Relaxed point defects in Ni3GaSi5 (C2/c)

Each is one defect in a periodic cell, named by the atoms that it adds and removes. Nearby atoms may have rearranged, and its site needn't be the most stable one. Unless it was free, the lattice is the bulk crystal's, which may come from another functional.

One interstitial H atom (Ga6HNi18Si30), relaxed in r2SCAN with the lattice free:
55
Lattice="2.4796 -0.001 -7.2638 -6.0554 8.138 0.05 0.0056 16.2802 0.0042" pbc="T T T"
Ni 2.463 5.429 -7.235
Si -1.74 12.2 -6.651
Si -1.733 17.666 -6.657
Si -1.756 6.776 -6.637
Si -1.763 9.495 -6.642
Si -1.768 14.959 -6.64
Si -1.774 20.382 -6.62
Ni 0.005 13.623 -6.087
Ni 0.013 2.792 -6.041
Ni 0.012 8.169 -6.035
Ga 1.867 1.383 -5.474
Si 1.869 9.529 -5.472
Si -4.182 12.23 -5.371
Ga -4.182 14.948 -5.359
Ga -4.181 20.396 -5.413
Si -4.18 23.079 -5.414
Ni -2.317 5.482 -4.788
Ni -2.312 10.883 -4.838
Ni -2.309 16.358 -4.846
Si -0.541 12.232 -4.262
Si -0.556 14.93 -4.25
Si -0.567 4.074 -4.197
Si -0.54 6.802 -4.202
Si -0.57 9.49 -4.22
Si -0.539 17.668 -4.239
Ni 1.246 10.861 -3.66
Ni 1.252 16.278 -3.653
Ni -4.772 13.555 -3.498
Si -3.017 6.764 -2.992
Si -2.989 9.485 -3.03
Si -2.948 12.121 -3.019
Si -2.903 15.001 -3.044
Si -3.015 17.624 -3.025
Si -2.994 20.35 -3.006
Ni -1.228 13.516 -2.461
Ni -1.244 8.099 -2.411
Ni -1.249 18.926 -2.429
H -4.345 13.635 -2.082
Si 0.626 1.302 -1.838
Ga 0.626 9.505 -1.835
Si 0.631 12.198 -1.836
Ga 0.631 14.887 -1.834
Ga 0.569 3.932 -1.739
Si 0.572 6.852 -1.729
Ni -3.574 5.375 -1.172
Ni -3.556 10.778 -1.189
Ni -3.562 16.255 -1.19
Si -1.81 4.049 -0.598
Si -1.835 6.783 -0.572
Si -1.783 9.465 -0.58
Si -1.811 12.218 -0.608
Si -1.787 14.903 -0.623
Si -1.81 17.65 -0.576
Ni 0.007 10.874 -0.015
Ni 0.008 16.27 -0.018
